Relaxed surfaces of NiMo4C2 (I4/mmm)

Miller indices refer to the conventional cell with roughly a = 3.0 Å, c = 18.0 Å. A slab's termination, or an adsorbate's site, needn't be the most stable one. Unless it was free, the lattice is the bulk crystal's, which may come from another functional.

A (001) slab (2 C, 4 Mo and 1 Ni atoms), relaxed in RPBE:
7
Lattice="3.0482 0 0 0 3.0482 0 0 0 21.8229" pbc="T T F"
C 1.524 1.524 7.255
Mo 0 0 7.493
Mo 1.524 1.524 9.336
Ni 0 0 10.911
Mo 1.524 1.524 12.486
Mo 0 0 14.33
C 1.524 1.524 14.568

A (001) slab with H added as an adsorbate (8 C, 1 H, 16 Mo and 4 Ni atoms), relaxed in RPBE with the first 16 atoms held:
29
Lattice="6.0965 0 0 0 6.0965 0 0 0 21.8229" pbc="T T F"
C 1.524 1.524 6.005
C 4.572 1.524 6.005
C 1.524 4.572 6.005
C 4.572 4.572 6.005
Mo 0 0 6.243
Mo 3.048 0 6.243
Mo 0 3.048 6.243
Mo 3.048 3.048 6.243
Mo 1.524 1.524 8.086
Mo 4.572 1.524 8.086
Mo 1.524 4.572 8.086
Mo 4.572 4.572 8.086
Ni 0 0 9.661
Ni 3.048 0 9.661
Ni 0 3.048 9.661
Ni 3.048 3.048 9.661
Mo 4.572 1.524 11.211
Mo 1.525 4.572 11.211
Mo 4.572 4.573 11.212
Mo 1.525 1.524 11.304
Mo 3.072 3.072 13.021
Mo 6.072 3.072 13.022
Mo 3.072 6.072 13.02
Mo 6.073 6.072 13.021
C 4.572 1.524 13.313
C 1.524 4.572 13.313
C 4.572 4.572 13.309
C 1.524 1.524 13.526
H 1.527 1.522 14.635

A (001) slab with H added as an adsorbate (8 C, 1 H, 16 Mo and 4 Ni atoms), relaxed in RPBE with the first 16 atoms held:
29
Lattice="6.0965 0 0 0 6.0965 0 0 0 21.8229" pbc="T T F"
C 1.524 1.524 6.005
C 4.572 1.524 6.005
C 1.524 4.572 6.005
C 4.572 4.572 6.005
Mo 0 0 6.243
Mo 3.048 0 6.243
Mo 0 3.048 6.243
Mo 3.048 3.048 6.243
Mo 1.524 1.524 8.086
Mo 4.572 1.524 8.086
Mo 1.524 4.572 8.086
Mo 4.572 4.572 8.086
Ni 0 0 9.661
Ni 3.048 0 9.661
Ni 0 3.048 9.661
Ni 3.048 3.048 9.661
Mo 1.541 1.541 11.22
Mo 4.556 1.541 11.22
Mo 1.541 4.556 11.22
Mo 4.556 4.556 11.22
Mo 3.048 0 13.105
Mo 0 3.048 13.105
Mo 3.048 3.048 13.135
Mo 0 0 13.179
C 1.53 1.53 13.286
C 4.566 1.53 13.286
C 1.53 4.566 13.286
C 4.566 4.566 13.286
H 0 0 14.898

A (001) slab with CO added as an adsorbate (9 C, 16 Mo, 4 Ni and 1 O atoms), relaxed in RPBE with the first 16 atoms held:
30
Lattice="6.0965 0 0 0 6.0965 0 0 0 21.8229" pbc="T T F"
C 1.524 1.524 6.005
C 4.572 1.524 6.005
C 1.524 4.572 6.005
C 4.572 4.572 6.005
Mo 0 0 6.243
Mo 3.048 0 6.243
Mo 0 3.048 6.243
Mo 3.048 3.048 6.243
Mo 1.524 1.524 8.086
Mo 4.572 1.524 8.086
Mo 1.524 4.572 8.086
Mo 4.572 4.572 8.086
Ni 0 0 9.661
Ni 3.048 0 9.661
Ni 0 3.048 9.661
Ni 3.048 3.048 9.661
Mo 1.521 1.521 11.226
Mo 4.575 1.522 11.225
Mo 1.522 4.575 11.225
Mo 4.575 4.576 11.225
Mo 3.048 0.001 13.042
Mo 0.001 3.047 13.041
Mo 3.049 3.049 13.112
Mo 0 6.095 13.229
C 1.541 1.54 13.294
C 4.556 1.541 13.292
C 1.541 4.556 13.292
C 4.556 4.556 13.291
C 6.088 6.083 15.268
O 6.08 6.07 16.425
